Relaxed point defects in Cd4GeS6 (Cc)

Each is one defect in a periodic cell, named by the atoms that it adds and removes. Nearby atoms may have rearranged, and its site needn't be the most stable one. Unless it was free, the lattice is the bulk crystal's, which may come from another functional.

One S vacancy (Cd24Ge6S35, charge +2), relaxed in r2SCAN:
65
Lattice="-6.2315 10.7481 -0.0004 -6.2315 -10.7481 -0.0004 -4.3131 0 11.737" pbc="T T T"
Cd -6 -10.01 0.041
S -6.207 1.793 0.036
S -6.191 8.961 0.004
Cd -5.691 4.259 0.153
S -3.326 -3.431 1.941
Cd -7.061 -6.373 2.035
S -9.577 0.158 1.974
S -3.338 3.772 1.955
Cd -7.105 0.799 2.212
Cd -7.088 7.965 2.161
S -6.363 -8.854 2.316
S -6.346 -1.71 2.284
S -3.078 0.104 2.319
S -9.303 3.712 2.252
S -9.34 -3.403 2.407
S -6.33 5.459 2.356
Ge -4.241 -1.66 2.919
Ge -10.47 1.972 2.891
Ge -10.457 -5.213 2.986
Cd -3.811 2.105 3.875
Cd -9.947 5.702 3.887
Cd -10.11 -1.227 4.053
S -6.22 -5.529 4.31
S -12.5 -2 4.44
S -6.282 1.717 4.427
Cd -8.037 -3.958 4.979
S -4.13 -1.964 5.107
S -10.364 1.717 5.089
S -10.16 -5.484 5.167
Cd -12.507 3.04 5.608
Cd -6.089 -0.443 5.742
Cd -8.088 9.94 5.731
S -8.431 -9.044 5.81
Cd -8.106 2.856 5.84
Cd -6.066 6.57 5.785
S -8.342 -1.656 5.858
S -8.35 5.381 5.85
S -5.534 -3.766 7.823
S -11.701 -0.102 7.857
S -5.375 3.454 7.873
Cd -9.134 6.459 7.993
Cd -9.508 -8.832 8.06
Cd -9.246 -0.746 8.071
S -8.468 8.925 8.128
S -11.434 -3.718 8.175
S -5.266 -0.05 8.198
S -8.54 1.782 8.155
S -12.03 3.271 8.174
Ge -12.579 -1.936 8.736
Ge -6.451 1.749 8.802
Ge -12.156 5.209 8.963
Cd -12.192 -5.698 9.803
Cd -5.915 -2.119 9.848
Cd -12.275 1.128 10.081
S -8.387 -1.625 10.287
S -8.445 5.583 10.305
S -14.722 1.873 10.358
S -12.436 -1.63 10.937
S -6.285 1.97 10.988
S -12.449 5.541 11.039
Cd -8.314 -6.671 11.612
S -10.481 -5.328 11.651
Cd -14.477 -2.991 11.68
Cd -10.175 -2.81 11.722
Cd -8.294 0.53 11.672

One S vacancy (Cd24Ge6S35, charge -2), relaxed in r2SCAN:
65
Lattice="-6.2315 10.7481 -0.0004 -6.2315 -10.7481 -0.0004 -4.3131 0 11.737" pbc="T T T"
S -3.3 -3.408 1.962
S -9.533 0.078 2.046
S -3.323 3.695 1.957
Cd -7.055 8.033 2.135
S -6.279 -8.865 2.154
Cd -7.076 -6.361 2.151
Cd -7.078 0.832 2.169
S -6.339 5.522 2.152
S -9.316 -3.484 2.283
S -6.334 -1.688 2.268
S -3.111 0.148 2.325
S -9.227 3.624 2.336
Ge -4.234 -1.643 2.922
Ge -10.457 1.895 2.927
Ge -4.272 5.502 2.857
Cd -10.008 5.678 3.887
Cd -9.972 -1.555 4.018
Cd -3.768 2.177 4.026
S -6.233 -5.508 4.364
S -12.501 -1.979 4.448
S -6.26 1.531 4.484
S -10.457 -5.59 5.013
S -4.091 -1.969 5.095
S -10.359 1.645 5.116
Cd -6.207 -0.704 5.837
Cd -8.082 2.803 5.79
Cd -6.198 6.577 5.799
Cd -8.099 10.021 5.843
S -8.334 -8.973 5.896
S -8.396 -2.025 5.939
Cd -12.354 3.138 5.868
S -8.424 5.322 5.872
Cd -8.148 -4.761 6.195
Cd -8.974 -7.061 7.721
S -5.388 3.457 7.847
S -5.736 -3.771 7.851
S -11.718 -0.169 7.851
Cd -9.217 -0.796 8.003
Cd -9.54 6.2 8.03
S -8.417 1.699 8.116
S -8.467 8.707 8.066
S -11.4 -3.734 8.165
S -5.267 -0.22 8.203
S -11.401 3.586 8.24
Ge -6.292 1.63 8.741
Ge -12.615 -1.991 8.76
Ge -6.776 -5.599 8.919
Cd -12.199 1.578 9.698
Cd -12.176 -5.734 9.806
Cd -5.984 -2.312 9.92
S -14.661 2.211 10.125
S -8.459 -1.606 10.323
S -8.42 5.554 10.27
S -12.51 -1.669 10.943
S -6.224 1.957 10.932
S -12.341 5.674 11.123
Cd -10.11 -9.87 11.521
Cd -14.569 -3.031 11.649
Cd -10.225 4.308 11.611
Cd -8.146 -6.521 11.701
S -10.48 -5.347 11.704
Cd -10.265 -2.817 11.703
Cd -8.269 0.58 11.651
S -10.543 1.789 11.7
S -10.498 9.088 11.714

One Cd vacancy (Cd23Ge6S36, charge -2), relaxed in r2SCAN:
65
Lattice="-6.2315 10.7481 -0.0004 -6.2315 -10.7481 -0.0004 -4.3131 0 11.737" pbc="T T T"
S -6.177 -5.338 -0.001
S -6.2 9.098 0.098
S -3.341 -3.453 1.983
S -9.577 0.122 1.958
S -3.309 3.733 1.977
Cd -7.14 0.816 2.137
Cd -7.069 7.918 2.093
Cd -7.027 -6.39 2.164
S -6.409 -8.838 2.308
S -9.357 -3.452 2.308
S -6.338 -1.689 2.253
S -3.082 0.117 2.29
S -9.358 3.679 2.279
S -6.351 5.398 2.323
Ge -10.558 1.909 2.846
Ge -10.467 -5.236 2.918
Ge -4.241 -1.64 2.898
Cd -10.05 -1.421 3.937
Cd -3.747 2.104 3.922
Cd -10.016 5.671 3.914
S -6.268 -5.489 4.448
S -12.517 -2.017 4.433
S -6.249 1.621 4.404
S -10.309 -5.523 5.101
S -4.094 -1.906 5.087
S -10.313 1.629 5.053
Cd -12.372 3.009 5.69
Cd -8.079 -4.307 5.828
Cd -6.135 -0.523 5.825
Cd -8.084 2.811 5.769
S -8.376 5.341 5.848
Cd -6.125 6.595 5.835
Cd -8.049 9.992 5.813
S -8.372 -8.981 5.875
S -8.377 -1.792 5.852
S -5.442 3.452 7.806
S -5.476 -3.65 7.902
S -11.671 -0.176 7.852
Cd -9.249 6.35 8.029
Cd -9.211 -8.002 8.104
S -8.464 -5.455 8.109
Cd -9.193 -0.797 8.06
S -8.466 1.703 8.072
S -11.412 3.539 8.083
S -8.474 8.858 8.111
S -11.537 -3.78 8.243
S -5.276 -0.127 8.209
Ge -12.614 -1.955 8.802
Ge -6.37 1.687 8.79
Ge -12.601 5.261 8.768
Cd -12.194 1.576 9.714
Cd -12.249 -5.934 9.968
Cd -5.846 -2.102 9.969
S -8.392 -1.576 10.34
S -14.617 1.857 10.273
S -8.47 5.562 10.324
S -6.264 2.101 10.929
S -12.491 -1.675 10.981
S -12.51 5.479 10.962
Cd -8.335 -6.761 11.582
Cd -14.636 -2.957 11.644
Cd -8.236 0.672 11.625
Cd -10.231 -2.812 11.663
S -10.541 1.811 11.7
Cd -10.256 4.338 11.712

One Cd vacancy (Cd23Ge6S36, charge -1, atomic moments summing to 0.7 μB), relaxed in r2SCAN:
65
Lattice="-6.2315 10.7481 -0.0004 -6.2315 -10.7481 -0.0004 -4.3131 0 11.737" pbc="T T T"
S -6.178 -5.34 -0.001
S -6.203 9.009 0.078
S -9.587 0.114 1.945
S -3.343 -3.447 1.98
S -3.313 3.734 1.975
Cd -7.14 0.811 2.141
Cd -7.08 7.924 2.143
Cd -7.046 -6.364 2.163
S -6.4 -8.847 2.261
S -9.347 -3.452 2.313
S -6.341 -1.689 2.256
S -3.088 0.123 2.292
S -9.358 3.688 2.272
S -6.348 5.409 2.316
Ge -10.532 1.91 2.838
Ge -10.467 -5.233 2.923
Ge -4.244 -1.637 2.904
Cd -10.042 -1.423 3.944
Cd -3.774 2.106 3.924
Cd -10.014 5.684 3.919
S -6.267 -5.505 4.44
S -12.51 -2.007 4.448
S -6.267 1.618 4.412
S -10.347 1.628 5.041
S -10.309 -5.535 5.104
S -4.092 -1.911 5.091
Cd -12.378 3.026 5.732
Cd -8.078 -4.312 5.82
Cd -6.131 -0.531 5.826
Cd -8.098 2.809 5.772
S -8.375 5.338 5.849
Cd -6.124 6.586 5.831
Cd -8.057 9.992 5.823
S -8.37 -8.979 5.858
S -8.371 -1.797 5.855
S -11.68 -0.173 7.847
S -5.446 3.46 7.823
S -5.475 -3.651 7.883
Cd -9.251 6.341 8.024
Cd -9.213 -8.012 8.09
S -8.46 -5.469 8.105
Cd -9.203 -0.801 8.051
S -8.472 1.706 8.087
S -11.398 3.539 8.102
S -8.476 8.848 8.12
S -11.517 -3.77 8.236
S -5.258 -0.119 8.22
Ge -12.613 -1.953 8.8
Ge -6.37 1.683 8.782
Ge -12.596 5.266 8.762
Cd -12.191 1.567 9.716
Cd -12.231 -5.883 9.945
Cd -5.881 -2.109 9.933
S -8.4 -1.572 10.335
S -14.617 1.876 10.275
S -8.462 5.555 10.328
S -6.272 2.102 10.944
S -12.473 -1.671 10.979
S -12.5 5.5 10.957
Cd -8.321 -6.733 11.579
Cd -14.58 -2.969 11.649
Cd -8.263 0.659 11.637
Cd -10.219 -2.813 11.677
S -10.548 1.815 11.705
Cd -10.258 4.337 11.715

One Ge vacancy (Cd24Ge5S36, charge -4), loosely relaxed in r2SCAN:
65
Lattice="-6.2315 10.7481 -0.0004 -6.2315 -10.7481 -0.0004 -4.3131 0 11.737" pbc="T T T"
S -6.274 9.045 0.011
S -3.306 -3.409 2.002
S -9.551 0.053 2.036
S -3.239 3.746 1.99
Cd -6.975 -6.347 2.142
Cd -7.12 0.86 2.143
S -6.276 -8.856 2.191
S -6.317 -1.65 2.227
Cd -7.041 7.939 2.181
S -9.327 -3.448 2.264
S -3.105 0.174 2.283
S -9.175 3.581 2.309
S -6.261 5.458 2.301
Ge -4.221 -1.617 2.907
Ge -10.416 1.913 2.895
Ge -10.407 -5.235 2.976
Cd -9.931 5.544 3.835
Cd -9.96 -1.564 4.039
Cd -3.783 2.194 3.957
S -6.182 -5.547 4.435
S -6.257 1.592 4.442
S -12.481 -2.046 4.497
S -10.248 -5.526 5.121
S -4.097 -1.89 5.069
S -10.353 1.555 5.088
S -8.294 -9.024 5.769
Cd -8.126 2.798 5.756
S -8.298 -1.914 5.921
Cd -6.124 -0.565 5.907
Cd -12.282 3.06 5.889
S -8.422 5.31 5.92
Cd -6.108 6.475 5.877
Cd -8.08 9.935 5.89
Cd -7.233 -4.371 6.653
S -5.284 -3.27 7.771
S -5.608 3.54 7.827
Cd -9.34 -8.022 7.854
S -11.677 -0.094 7.868
Cd -9.22 -0.863 8.029
S -8.906 -5.515 8.052
S -8.553 1.69 8.124
Cd -9.908 5.57 8.079
S -8.524 8.835 8.134
S -11.464 -3.577 8.221
S -5.217 0.029 8.209
S -11.67 3.685 8.21
Ge -12.704 -1.846 8.784
Ge -6.441 1.721 8.755
Cd -12.121 1.679 9.676
Cd -12.219 -5.579 9.784
Cd -6.058 -2.915 10.095
S -14.663 2 10.174
S -8.423 -1.655 10.324
S -8.496 5.546 10.277
Cd -8.235 -6.114 10.401
S -12.567 -1.607 10.987
S -6.293 2.013 10.953
S -12.47 5.658 11.363
Cd -10.229 -9.915 11.558
Cd -14.63 -3.008 11.615
Cd -10.327 -2.79 11.64
Cd -8.273 0.542 11.617
S -10.517 -5.321 11.673
S -10.514 1.812 11.703
Cd -10.336 4.364 11.659

One Ge vacancy (Cd24Ge5S36, charge -3, atomic moments summing to 0.6 μB), relaxed in r2SCAN:
65
Lattice="-6.2315 10.7481 -0.0004 -6.2315 -10.7481 -0.0004 -4.3131 0 11.737" pbc="T T T"
Cd -5.99 4.372 0.042
S -3.321 -3.413 1.972
S -9.558 0.082 2.022
S -3.245 3.769 2.017
Cd -6.968 -6.38 2.13
Cd -7.117 0.848 2.137
S -9.332 -3.434 2.238
S -6.337 -1.656 2.247
S -9.296 3.632 2.212
Cd -7.048 7.876 2.174
S -6.325 -8.892 2.256
S -3.114 0.16 2.255
S -6.253 5.41 2.443
Ge -4.229 -1.626 2.892
Ge -10.442 1.929 2.889
Ge -10.368 -5.207 3.033
Cd -9.941 5.564 3.826
Cd -3.767 2.145 3.924
Cd -9.981 -1.547 3.987
S -6.2 -5.528 4.409
S -6.256 1.628 4.42
S -12.47 -2.064 4.475
S -4.101 -1.901 5.056
S -10.348 1.619 5.088
S -10.133 -5.42 5.191
S -8.303 -9.074 5.746
Cd -8.115 2.834 5.735
Cd -12.357 3.063 5.828
Cd -8.066 9.898 5.836
S -8.321 -1.804 5.897
Cd -6.083 -0.524 5.899
S -8.448 5.334 5.924
Cd -6.109 6.475 5.875
Cd -7.394 -4.21 6.416
S -5.438 -3.205 7.737
Cd -9.425 -8.321 7.915
S -11.686 -0.062 7.884
S -5.537 3.66 7.862
Cd -9.231 -0.811 8.043
Cd -9.98 5.729 8.046
S -8.215 -5.959 8.084
S -5.053 0.2 8.134
S -8.486 1.721 8.098
S -8.455 8.742 8.075
S -11.356 -3.593 8.206
S -11.767 3.715 8.193
Ge -6.384 1.814 8.746
Ge -12.643 -1.874 8.762
Cd -12.182 1.675 9.73
Cd -12.296 -5.504 9.804
Cd -6.125 -2.972 10.1
S -8.439 -1.644 10.313
S -14.698 1.921 10.279
S -8.568 5.555 10.255
Cd -8.305 -6.263 10.702
S -12.567 -1.628 10.963
S -6.288 2.018 10.952
S -12.451 5.613 11.367
Cd -14.654 -2.996 11.59
Cd -8.284 0.558 11.597
Cd -10.288 -9.979 11.653
S -10.545 -5.304 11.658
Cd -10.317 -2.762 11.668
S -10.524 1.824 11.699
S -10.633 8.996 11.735

One interstitial S atom (Cd24Ge6S37, charge -2), loosely relaxed in r2SCAN:
67
Lattice="-6.2315 10.7481 -0.0004 -6.2315 -10.7481 -0.0004 -4.3131 0 11.737" pbc="T T T"
Cd -10.236 -3.034 0.005
S -6.187 9.064 0.03
S -6.251 -5.245 0.102
S -9.941 2.243 0.05
Cd -5.91 4.23 0.086
Cd -3.852 -6.04 0.326
S -3.326 3.803 1.936
S -3.223 -3.433 2.093
Cd -7.091 0.765 2.103
S -6.323 -8.876 2.233
Cd -7.032 -6.444 2.239
S -9.486 -0.05 2.234
S -6.287 -1.718 2.345
S -3.035 0.131 2.256
S -6.333 5.527 2.293
Cd -6.974 8.096 2.257
S -9.398 -3.344 2.413
Ge -10.373 2.002 2.489
S -9.259 3.927 2.696
Ge -10.457 -5.156 2.923
Ge -4.172 -1.619 2.924
Cd -3.845 2.128 3.783
Cd -10.066 5.917 4.229
Cd -10.287 -1.007 4.442
S -6.272 1.586 4.396
S -6.317 -5.449 4.497
S -12.662 -1.906 4.619
S -10.366 1.65 4.939
S -10.392 -5.533 5.107
S -4.042 -1.87 5.12
S -8.361 -8.804 5.585
Cd -6.216 -0.631 5.683
Cd -8.186 2.748 5.682
Cd -12.303 3.033 5.696
Cd -8.198 -4.369 5.852
Cd -6.159 6.656 5.91
S -8.425 -1.858 5.963
S -8.322 5.268 5.971
Cd -14.405 -0.499 6.221
Cd -9.261 -7.832 7.819
S -5.406 -3.789 7.835
S -11.671 -0.243 7.842
S -5.538 3.447 7.803
Cd -9.191 -0.787 8.147
S -5.537 -0.289 8.133
S -8.544 1.741 8.107
S -8.411 8.451 8.065
S -8.499 -5.424 8.239
S -11.579 3.358 8.219
Cd -9.243 6.019 8.176
S -11.383 -3.789 8.296
Ge -6.436 1.623 8.706
Ge -12.591 -2.022 8.791
Ge -12.606 5.204 8.778
S -14.906 0.817 8.91
Cd -12.603 1.424 9.843
Cd -12.139 -5.82 9.892
Cd -5.921 -2.292 9.929
S -8.416 -1.663 10.398
S -8.385 5.456 10.467
S -6.181 1.925 10.889
S -12.329 5.653 10.94
S -12.552 -1.607 10.967
Cd -10.025 -9.927 11.165
Cd -8.264 0.591 11.628
Cd -10.346 -2.727 11.727
S -10.543 1.733 11.656

One interstitial S atom (Cd24Ge6S37, charge -1, atomic moments summing to 0.7 μB), loosely relaxed in r2SCAN:
67
Lattice="-6.2315 10.7481 -0.0004 -6.2315 -10.7481 -0.0004 -4.3131 0 11.737" pbc="T T T"
Cd -5.898 4.268 0.021
S -6.286 -5.218 0.086
S -6.21 9.095 0.062
Cd -3.893 -6 0.269
S -3.322 -3.476 2.045
S -3.324 3.755 1.957
S -9.542 0.111 2.14
Cd -7.103 0.868 2.083
Cd -7.074 -6.359 2.232
Cd -7.073 7.986 2.167
S -6.318 -8.829 2.262
S -6.35 -1.656 2.277
S -3.034 0.092 2.301
S -6.339 5.465 2.294
S -9.357 -3.415 2.372
S -9.311 3.828 2.653
Ge -10.469 -5.212 2.931
Ge -4.246 -1.639 2.886
Ge -10.462 1.975 2.947
Cd -3.832 2.113 3.859
Cd -10.081 -1.404 4.095
Cd -10.084 5.871 4.195
S -6.291 1.593 4.411
S -6.327 -5.512 4.52
S -12.543 -2.022 4.484
S -10.36 -5.562 5.112
S -4.11 -1.952 5.072
S -10.387 1.58 5.142
S -8.367 -8.955 5.699
Cd -6.217 -0.613 5.714
Cd -8.145 2.773 5.773
Cd -12.366 3.026 5.81
Cd -8.089 10.034 5.817
Cd -8.164 -4.395 5.929
S -8.417 -1.88 5.947
Cd -6.151 6.585 5.891
S -8.354 5.294 5.968
S -5.484 -3.756 7.822
S -11.686 -0.191 7.821
S -5.514 3.446 7.81
Cd -9.273 -7.966 7.914
S -8.456 8.655 7.981
Cd -9.218 -0.783 8.11
S -5.447 -0.241 8.125
S -8.51 1.726 8.148
Cd -9.274 6.208 8.132
S -11.51 3.424 8.238
S -8.509 -5.522 8.264
S -11.442 -3.739 8.268
Ge -6.398 1.632 8.746
Ge -12.636 -1.958 8.755
Ge -12.612 5.224 8.819
S -14.969 0.819 9.29
Cd -12.388 1.434 9.787
Cd -12.163 -5.787 9.865
Cd -5.91 -2.225 9.909
S -8.413 -1.633 10.366
S -8.403 5.538 10.407
S -12.58 -1.58 10.938
S -6.175 1.976 10.923
S -12.319 5.723 10.96
S -14.055 2.374 11.485
Cd -10.028 -9.811 11.566
Cd -14.582 -2.988 11.711
Cd -10.359 -2.696 11.666
Cd -8.207 0.59 11.652
S -10.45 1.765 11.667

One interstitial Cd atom (Cd25Ge6S36, charge +2), relaxed in r2SCAN:
67
Lattice="-6.2315 10.7481 -0.0004 -6.2315 -10.7481 -0.0004 -4.3131 0 11.737" pbc="T T T"
S -3.259 3.744 1.911
S -3.29 -3.518 2.023
S -9.539 0.18 1.98
Cd -7.001 -6.342 2.115
Cd -7.025 0.642 2.064
Cd -7.136 8.114 2.146
S -6.298 -1.796 2.242
S -2.981 0.061 2.187
S -6.227 5.534 2.203
S -6.318 -8.859 2.27
S -9.285 -3.423 2.322
S -9.491 3.832 2.427
Ge -4.189 -1.649 2.815
Ge -10.341 -5.232 2.921
Ge -10.47 1.934 2.958
Cd -3.708 2.028 3.773
Cd -7.307 3.847 3.816
Cd -10.029 -1.43 3.936
S -6.206 1.643 4.279
Cd -10.26 6.163 4.271
S -12.503 -1.974 4.439
S -6.355 -5.545 4.456
S -4.102 -1.878 5.034
S -10.333 -5.574 5.093
S -10.408 1.564 5.139
Cd -12.541 2.944 5.647
S -8.493 -9.015 5.846
S -8.373 -1.812 5.836
Cd -6.192 -0.517 5.783
S -8.341 5.368 5.828
Cd -8.043 10 5.83
Cd -8.111 -4.334 5.866
Cd -12.219 -4.043 5.871
Cd -9.155 3.168 6.713
S -5.393 -3.727 7.79
S -11.669 -0.147 7.822
S -5.511 3.469 7.79
Cd -9.263 -7.944 8.039
Cd -9.243 -0.95 8.045
S -5.209 -0.113 8.116
S -11.54 3.395 8.065
Cd -9.155 6.509 8.14
S -8.434 -5.452 8.176
S -11.436 -3.701 8.246
S -8.453 8.942 8.152
S -8.484 1.555 8.447
Ge -12.545 5.249 8.745
Ge -12.582 -1.91 8.8
Ge -6.306 1.665 8.778
Cd -5.872 -2.106 9.767
Cd -12.145 1.375 9.84
Cd -12.098 -5.795 9.855
S -8.348 -1.69 10.298
S -14.601 1.963 10.285
S -8.337 5.537 10.308
S -12.336 5.478 10.931
S -12.435 -1.61 10.979
S -6.108 1.948 10.959
Cd -8.209 0.561 11.52
Cd -8.187 -6.591 11.578
Cd -10.194 -2.847 11.639
Cd -10.107 4.257 11.63
Cd -10.132 -10.013 11.714
S -10.424 -5.363 11.708
Cd -14.47 -3.014 11.659
S -10.47 1.771 11.71
S -10.477 8.962 11.709

One interstitial Ge atom (Cd24Ge7S36, charge +4), loosely relaxed in r2SCAN:
67
Lattice="-6.2315 10.7481 -0.0004 -6.2315 -10.7481 -0.0004 -4.3131 0 11.737" pbc="T T T"
Cd -5.961 -2.796 0.022
S -6.166 8.978 0.029
Cd -10.113 -2.949 0.068
S -9.569 0.128 1.929
Cd -7.096 0.682 1.934
S -3.3 3.757 1.857
S -3.347 -3.442 1.987
Cd -7.045 -6.282 2.144
S -6.311 5.572 2.103
S -6.26 -8.76 2.185
S -9.385 3.8 2.236
Cd -7.289 8.433 2.197
S -3.063 0.124 2.304
S -9.313 -3.438 2.445
S -6.38 -1.705 2.393
Ge -10.378 -5.267 2.915
Ge -4.259 -1.62 2.881
Ge -10.442 1.891 2.904
Ge -7.467 4.13 3.374
Cd -3.636 2.194 3.833
Cd -10.024 -1.354 3.993
S -6.481 2.226 3.976
Cd -10.295 6.207 4.252
S -6.353 -5.544 4.48
S -12.487 -1.958 4.452
S -10.439 -5.683 5.062
S -3.947 -1.964 5.073
S -10.351 1.561 5.071
S -8.145 5.111 5.284
S -8.402 -8.957 5.825
Cd -8.257 -4.449 5.813
Cd -12.383 3.004 5.77
Cd -6.046 6.692 5.842
S -8.452 -1.914 5.924
Cd -14.146 -0.668 5.886
Cd -8.207 2.579 6.066
Cd -6.07 -1.381 6.279
S -11.694 -0.169 7.782
S -5.562 3.389 7.777
S -5.493 -3.681 7.857
Cd -9.321 -8.012 7.987
Cd -9.28 -0.928 8.114
S -11.416 3.498 8.116
S -8.52 -5.496 8.168
S -11.552 -3.737 8.222
S -8.479 9.064 8.198
S -5.195 -0.169 8.304
S -8.515 1.581 8.288
Cd -9.391 6.806 8.639
Ge -12.634 5.206 8.729
Ge -12.608 -1.903 8.819
Ge -6.377 1.607 8.818
Cd -12.185 1.466 9.695
Cd -12.164 -5.801 9.8
Cd -6.017 -2.169 9.983
S -14.643 1.955 10.234
S -8.453 -1.643 10.385
S -8.354 5.58 10.466
S -12.457 5.532 10.919
S -12.448 -1.576 10.991
S -6.2 1.994 10.98
Cd -8.401 -6.503 11.279
Cd -10.254 4.223 11.433
Cd -10.196 -9.989 11.63
Cd -8.232 0.585 11.612
S -10.505 1.763 11.605
S -10.551 -5.301 11.711

One interstitial Ge atom (Cd24Ge7S36, charge +2), relaxed in r2SCAN:
67
Lattice="-6.2315 10.7481 -0.0004 -6.2315 -10.7481 -0.0004 -4.3131 0 11.737" pbc="T T T"
S -6.226 1.741 0.028
S -3.324 -3.523 2.038
S -9.526 0.148 1.96
S -3.372 3.669 1.959
S -6.309 5.646 2.013
Cd -7.111 -6.364 2.15
S -6.265 -8.827 2.249
Cd -7.034 0.637 2.182
Cd -7.252 8.335 2.172
S -9.331 -3.478 2.313
S -6.344 -1.819 2.289
S -3.055 0.065 2.288
S -9.415 3.835 2.25
Ge -10.443 -5.259 2.885
Ge -4.24 -1.686 2.874
Ge -10.413 1.929 2.919
Ge -7.358 4.057 3.457
Cd -10.016 -1.438 3.943
Cd -3.789 2.056 3.942
Cd -10.305 6.163 4.32
S -12.496 -1.959 4.444
S -6.383 -5.591 4.471
S -6.258 1.419 4.501
S -10.485 -5.619 5.052
S -4.048 -1.966 5.08
S -10.268 1.631 5.092
S -8.364 -8.998 5.84
Cd -8.219 -4.428 5.842
Cd -12.347 2.975 5.795
S -8.355 5.267 5.761
S -8.432 -1.904 5.88
Cd -6.165 -0.759 5.881
Cd -6.145 6.673 5.853
Cd -7.991 10.012 5.897
Cd -8.06 2.651 6.063
S -5.489 -3.763 7.782
S -11.727 -0.182 7.83
S -5.537 3.362 7.811
Cd -9.281 -8.038 7.998
Cd -9.259 6.337 8.03
Cd -9.278 -0.924 8.065
S -8.495 8.809 8.125
S -8.515 -5.531 8.157
S -11.47 -3.745 8.21
S -5.232 -0.194 8.217
S -11.453 3.406 8.184
S -8.52 1.59 8.295
Ge -12.617 5.186 8.722
Ge -12.629 -1.97 8.793
Ge -6.378 1.568 8.828
Cd -12.185 -5.793 9.794
Cd -5.955 -2.214 9.821
Cd -12.187 1.378 9.827
S -8.424 -1.687 10.334
S -14.658 1.938 10.274
S -8.417 5.529 10.278
S -12.464 5.513 10.911
S -12.505 -1.651 10.97
S -6.22 1.927 10.995
Cd -8.36 -6.545 11.418
Cd -10.237 4.211 11.44
Cd -8.275 0.523 11.618
Cd -10.205 -9.999 11.68
S -10.573 -5.365 11.719
Cd -14.548 -3.043 11.65
Cd -10.271 -2.852 11.668
S -10.53 8.983 11.717

One interstitial Ge atom (Cd24Ge7S36, charge +3, atomic moments summing to 0.7 μB), relaxed in r2SCAN:
67
Lattice="-6.2315 10.7481 -0.0004 -6.2315 -10.7481 -0.0004 -4.3131 0 11.737" pbc="T T T"
S -6.19 9.003 0.044
S -9.572 0.155 1.933
S -3.285 3.747 1.892
S -3.358 -3.469 2.049
Cd -7.088 0.706 1.994
S -6.255 5.566 2.004
S -6.256 -8.756 2.243
Cd -7.041 -6.275 2.154
Cd -7.246 8.267 2.194
S -9.306 -3.437 2.326
S -6.368 -1.71 2.347
S -3.068 0.142 2.281
S -9.37 3.819 2.289
Ge -10.384 -5.241 2.88
Ge -4.249 -1.605 2.873
Ge -10.419 1.925 2.935
Ge -7.399 4.159 3.498
Cd -10.049 -1.421 3.908
Cd -3.728 2.173 3.864
S -6.448 2.125 4.086
Cd -10.282 6.219 4.34
S -6.363 -5.507 4.485
S -12.498 -1.954 4.451
S -10.466 -5.618 5.044
S -3.993 -1.898 5.075
S -10.353 1.606 5.107
S -8.417 -8.948 5.832
Cd -8.263 -4.428 5.831
Cd -12.406 3.028 5.775
S -8.355 5.312 5.805
S -8.491 -1.898 5.887
Cd -14.168 -0.665 5.906
Cd -6.099 6.693 5.879
Cd -8.28 2.732 6.149
Cd -6.129 -1.303 6.243
S -5.461 -3.686 7.835
S -11.744 -0.154 7.796
S -5.56 3.411 7.789
Cd -9.307 -7.98 8.002
Cd -9.321 -0.94 8.099
S -11.429 3.489 8.133
Cd -9.225 6.409 8.089
S -8.483 8.868 8.126
S -8.523 -5.472 8.169
S -11.444 -3.699 8.225
S -5.156 -0.143 8.262
S -8.508 1.566 8.321
Ge -12.626 5.236 8.717
Ge -12.626 -1.931 8.806
Ge -6.36 1.611 8.82
Cd -12.198 1.459 9.744
Cd -12.145 -5.763 9.808
Cd -5.929 -2.152 9.907
S -8.408 -1.669 10.347
S -14.653 1.973 10.26
S -8.375 5.562 10.293
S -12.428 5.532 10.908
S -12.493 -1.593 10.982
S -6.183 1.972 10.988
Cd -8.34 -6.505 11.384
Cd -10.199 4.214 11.377
Cd -8.23 0.558 11.59
S -10.5 1.759 11.631
Cd -10.179 -9.977 11.695
S -10.523 -5.297 11.724
Cd -14.513 -3.014 11.661
Cd -10.278 -2.781 11.709

One interstitial Ge atom (Cd24Ge7S36, charge +1, atomic moments summing to 0.5 μB), relaxed in r2SCAN:
67
Lattice="-6.2315 10.7481 -0.0004 -6.2315 -10.7481 -0.0004 -4.3131 0 11.737" pbc="T T T"
S -6.219 8.974 0.022
S -3.357 -3.505 2.011
S -9.478 0.194 1.964
S -3.372 3.65 1.99
S -6.34 5.59 2.024
Cd -7.111 -6.386 2.167
Cd -6.976 0.867 2.201
Cd -7.247 8.249 2.206
S -6.33 -8.886 2.257
S -9.369 -3.49 2.345
S -6.35 -1.678 2.263
S -3.025 0.05 2.306
S -9.654 3.927 2.279
Ge -4.256 -1.674 2.887
Ge -10.473 1.925 2.907
Ge -4.253 5.463 2.898
Ge -7.386 3.649 3.023
Cd -9.987 -1.396 3.953
Cd -3.759 2.039 3.979
Cd -10.202 6.058 4.285
S -6.373 -5.572 4.474
S -12.476 -1.961 4.451
S -6.115 1.285 4.645
S -10.509 -5.633 5.066
S -4.036 -2.027 5.078
S -10.232 1.658 5.074
Cd -8.252 -4.464 5.829
Cd -12.307 2.99 5.791
Cd -6.217 6.626 5.826
S -8.31 -9.013 5.858
S -8.43 -1.936 5.895
Cd -7.916 2.802 5.857
Cd -8.024 9.974 5.879
Cd -6.134 -0.859 5.976
S -8.422 5.345 5.962
S -5.523 -3.732 7.841
S -11.717 -0.18 7.814
S -5.495 3.384 7.822
Cd -9.262 -8.066 8.004
Cd -9.261 -0.873 8.053
S -8.479 1.625 8.11
Cd -9.278 6.402 8.095
S -8.53 -5.545 8.16
S -11.484 -3.724 8.186
S -11.453 3.441 8.185
S -8.506 8.885 8.172
S -5.208 -0.19 8.282
Ge -12.641 5.196 8.747
Ge -12.63 -1.953 8.793
Ge -6.391 1.589 8.787
Cd -12.184 -5.751 9.772
Cd -12.19 1.398 9.782
Cd -5.967 -2.205 9.874
S -8.44 -1.689 10.32
S -14.663 1.918 10.29
S -8.404 5.568 10.319
S -12.479 5.483 10.938
S -12.494 -1.629 10.972
S -6.254 1.953 10.963
Cd -8.389 -6.564 11.438
Cd -10.212 4.213 11.441
Cd -8.238 0.49 11.637
S -10.474 1.727 11.639
Cd -10.257 -10.002 11.662
S -10.6 -5.352 11.73
Cd -14.527 -3.015 11.681
Cd -10.279 -2.835 11.706
